Relaxed structures from a DFT study of Hf(NEt2)4 adsorbed on bare Cu(111)

They can include metastable forms and reference structures, such as a clean host or a free molecule. Learned potentials proposed many of the starting structures, and made any amorphous part.

A slab (C16Cu108H40HfN4), relaxed in vdW-DF2 with the first 54 atoms held:
169
Lattice="13.7917 0 0 -6.8958 11.9439 0 0 0 31.629" pbc="T T F"
Cu 3.065 0 5.271
Cu 7.662 0 5.271
Cu 12.259 0 5.271
Cu 0.766 1.327 5.271
Cu 5.363 1.327 5.271
Cu 9.961 1.327 5.271
Cu -1.533 2.655 5.271
Cu 3.065 2.655 5.271
Cu 7.662 2.655 5.271
Cu 0.767 3.981 5.271
Cu 5.363 3.981 5.271
Cu 9.961 3.981 5.271
Cu -1.533 5.308 5.271
Cu 3.065 5.308 5.271
Cu 7.662 5.308 5.271
Cu -3.831 6.636 5.271
Cu 0.766 6.636 5.271
Cu 5.363 6.636 5.271
Cu -1.533 7.963 5.271
Cu 3.065 7.963 5.271
Cu 7.662 7.963 5.271
Cu -3.831 9.289 5.271
Cu 0.767 9.289 5.271
Cu 5.363 9.289 5.271
Cu -6.13 10.617 5.271
Cu -1.533 10.617 5.271
Cu 3.065 10.617 5.271
Cu 1.533 0 7.439
Cu 6.13 0 7.439
Cu 10.726 0 7.439
Cu -0.766 1.327 7.439
Cu 3.831 1.327 7.439
Cu 8.428 1.327 7.439
Cu 1.533 2.655 7.439
Cu 6.13 2.655 7.439
Cu 10.726 2.655 7.439
Cu -0.766 3.981 7.439
Cu 3.831 3.981 7.439
Cu 8.428 3.981 7.439
Cu -3.065 5.308 7.439
Cu 1.533 5.308 7.439
Cu 6.13 5.308 7.439
Cu -0.767 6.636 7.439
Cu 3.831 6.636 7.439
Cu 8.428 6.636 7.439
Cu -3.065 7.963 7.439
Cu 1.533 7.963 7.439
Cu 6.13 7.963 7.439
Cu -5.363 9.289 7.439
Cu -0.767 9.289 7.439
Cu 3.831 9.289 7.439
Cu -3.065 10.617 7.439
Cu 1.533 10.617 7.439
Cu 6.13 10.617 7.439
Cu 2.279 1.296 9.589
Cu 6.879 1.296 9.589
Cu 11.476 1.299 9.592
Cu -0.016 2.626 9.59
Cu 4.578 2.622 9.585
Cu 9.178 2.622 9.586
Cu 2.281 3.953 9.588
Cu 6.881 3.95 9.579
Cu 11.479 3.953 9.587
Cu -0.013 5.282 9.587
Cu 4.579 5.28 9.584
Cu 9.181 5.282 9.59
Cu -2.315 6.609 9.591
Cu 2.282 6.611 9.589
Cu 6.882 6.609 9.587
Cu -0.014 7.936 9.589
Cu 4.579 7.939 9.587
Cu 9.177 7.936 9.593
Cu -2.314 9.262 9.589
Cu 2.281 9.265 9.591
Cu 6.878 9.264 9.591
Cu -4.617 10.59 9.589
Cu -0.018 10.588 9.592
Cu 4.579 10.591 9.591
Cu -2.317 11.913 9.59
Cu 2.281 11.915 9.593
Cu 6.877 11.917 9.591
Cu 5.338 1.282 11.746
Cu 3.036 2.611 11.738
Cu 7.637 2.611 11.747
Cu 5.344 3.933 11.727
Cu 9.936 3.931 11.734
Cu -1.551 5.265 11.739
Cu 3.037 5.267 11.74
Cu 7.631 5.257 11.737
Cu 5.339 6.599 11.727
Cu 9.934 6.598 11.746
Cu -1.553 7.925 11.748
Cu -3.854 9.258 11.746
Cu 0.74 1.285 11.756
Cu 9.935 1.284 11.758
Cu 12.235 2.611 11.752
Cu 0.741 3.94 11.754
Cu 0.742 6.594 11.755
Cu 3.038 7.923 11.751
Cu 7.63 7.926 11.751
Cu 0.742 9.248 11.757
Cu 5.334 9.252 11.752
Cu -1.558 10.576 11.757
Cu 3.038 10.576 11.757
Cu 7.636 10.579 11.754
Cu -3.857 11.903 11.756
Cu 0.74 11.902 11.755
Cu 5.337 11.903 11.756
H 9.774 6.561 14.082
H 4.013 5.153 14.379
H 7.537 7.677 14.363
H 5.294 6.31 14.631
H 7.102 0.434 14.813
H 4.761 2.264 14.8
H 3.216 3.125 14.804
H 7.368 2.857 14.875
H 10.101 4.186 14.868
H -2.196 5.129 14.908
H 8.952 2.115 15.062
C 4.574 5.681 15.166
C 9.826 6.333 15.171
H 3.103 7.285 15.246
H -4.481 9.115 15.322
C 3.957 2.635 15.441
C 10.603 5.025 15.355
C 7.737 7.588 15.45
C 7.985 2.272 15.572
H -3.377 7.155 15.604
N 8.466 6.327 15.722
C 7.313 0.897 15.783
H 7.73 9.729 15.802
H 3.469 1.778 15.914
C 3.596 6.596 15.939
H 6.75 7.53 15.932
C 8.423 8.891 15.918
N 5.323 4.723 16
H 7.959 0.215 16.341
H 6.37 0.999 16.327
H 10.731 4.781 16.412
H 2.817 6.019 16.444
C 4.51 3.594 16.52
H 4.129 7.182 16.693
N 8.197 3.074 16.806
Hf 7.266 4.943 16.751
H -5.075 8.827 16.968
H 3.67 3.966 17.126
H 10.043 2.123 17.152
H 5.14 3.014 17.206
C 9.146 2.415 17.725
H 8.72 1.481 18.118
H 10.05 4.215 18.579
H 8.951 6.598 18.65
N 7.055 5.715 18.673
H 7.239 8.483 18.823
C 9.577 3.286 18.913
H 5.09 5.008 18.861
C 8.097 6.537 19.332
H 10.302 2.743 19.524
H 8.726 3.549 19.542
C 5.837 5.496 19.492
C 7.654 7.973 19.696
H 5.394 6.457 19.789
H 8.511 8.547 20.057
H 8.469 6.042 20.241
H 6.439 3.644 20.481
H 6.898 7.979 20.484
C 6.055 4.63 20.753
H 5.108 4.496 21.282
H 6.76 5.091 21.448

The free adsorbate (C16H40HfN4), relaxed in rev-vdW-DF2:
61
C16H40HfN4
Hf 0.121 -0.024 -0.142
C 0.383 3.006 2.747
C 0.867 1.588 2.424
N -0.118 0.744 1.755
C -1.313 0.454 2.547
C -1.062 -0.451 3.758
H 0.01 3.508 1.841
H -0.427 3.003 3.489
H 1.207 3.606 3.161
H 1.755 1.654 1.771
H 1.229 1.117 3.361
H -1.803 1.389 2.885
H -2.052 -0.035 1.891
H -0.621 -1.407 3.438
H -0.377 0.014 4.482
H -2.005 -0.662 4.283
C -3.277 -2.023 -1.586
C -2.688 -1.067 -0.544
N -1.708 -0.116 -1.066
C -2.196 0.772 -2.116
C -3.281 1.751 -1.655
H -3.915 -2.773 -1.095
H -2.482 -2.55 -2.132
H -3.899 -1.49 -2.319
H -3.521 -0.547 -0.026
H -2.189 -1.672 0.238
H -2.575 0.191 -2.98
H -1.337 1.344 -2.501
H -2.921 2.355 -0.808
H -4.194 1.228 -1.332
H -3.561 2.431 -2.474
C 1.825 3.627 -0.659
C 0.824 2.59 -1.177
N 1.326 1.216 -1.239
C 2.461 1.066 -2.137
C 2.756 -0.384 -2.493
H 2.225 3.335 0.322
H 2.671 3.745 -1.351
H 1.34 4.609 -0.556
H 0.469 2.911 -2.182
H -0.073 2.61 -0.522
H 3.375 1.521 -1.703
H 2.257 1.633 -3.071
H 1.892 -0.851 -2.99
H 3.617 -0.44 -3.175
H 2.986 -0.977 -1.596
C 2.588 -1.459 1.701
C 1.901 -2.5 0.828
N 0.909 -1.927 -0.073
C 0.503 -2.869 -1.116
C -0.251 -4.104 -0.611
H 3.065 -0.678 1.084
H 3.37 -1.928 2.315
H 1.87 -0.972 2.375
H 2.668 -3.028 0.221
H 1.455 -3.275 1.485
H 1.399 -3.206 -1.681
H -0.134 -2.335 -1.843
H -0.582 -4.725 -1.457
H -1.14 -3.811 -0.031
H 0.382 -4.731 0.033

The free adsorbate (C16H40HfN4), relaxed in vdW-DF2:
61
C16H40HfN4
Hf 0.107 0.009 -0.13
C 0.229 3.104 2.713
C 0.794 1.682 2.491
N -0.134 0.751 1.812
C -1.262 0.303 2.665
C -0.878 -0.792 3.689
H -0.061 3.557 1.762
H -0.648 3.092 3.362
H 0.982 3.742 3.183
H 1.705 1.757 1.888
H 1.111 1.274 3.463
H -1.708 1.154 3.197
H -2.055 -0.087 2.02
H -0.512 -1.684 3.174
H -0.097 -0.449 4.371
H -1.747 -1.072 4.291
C -3.349 -2.024 -1.593
C -2.784 -1.019 -0.564
N -1.741 -0.107 -1.09
C -2.186 0.775 -2.192
C -3.227 1.839 -1.777
H -4.024 -2.727 -1.097
H -2.545 -2.593 -2.065
H -3.916 -1.521 -2.379
H -3.621 -0.455 -0.125
H -2.343 -1.59 0.263
H -2.592 0.183 -3.024
H -1.302 1.282 -2.589
H -2.839 2.459 -0.965
H -4.16 1.383 -1.438
H -3.465 2.487 -2.625
C 1.892 3.695 -0.657
C 0.862 2.681 -1.203
N 1.326 1.272 -1.249
C 2.471 1.09 -2.163
C 2.715 -0.372 -2.565
H 2.25 3.396 0.33
H 2.755 3.779 -1.32
H 1.437 4.686 -0.574
H 0.549 3.003 -2.21
H -0.04 2.732 -0.574
H 3.394 1.492 -1.72
H 2.29 1.679 -3.076
H 1.835 -0.795 -3.057
H 3.555 -0.428 -3.261
H 2.945 -0.992 -1.697
C 2.702 -1.424 1.673
C 1.875 -2.488 0.932
N 0.904 -1.923 -0.032
C 0.491 -2.927 -1.043
C -0.32 -4.117 -0.481
H 3.237 -0.781 0.968
H 3.441 -1.909 2.316
H 2.07 -0.797 2.302
H 2.567 -3.147 0.384
H 1.374 -3.124 1.678
H 1.385 -3.319 -1.554
H -0.108 -2.423 -1.808
H -0.638 -4.776 -1.293
H -1.212 -3.764 0.044
H 0.271 -4.711 0.219
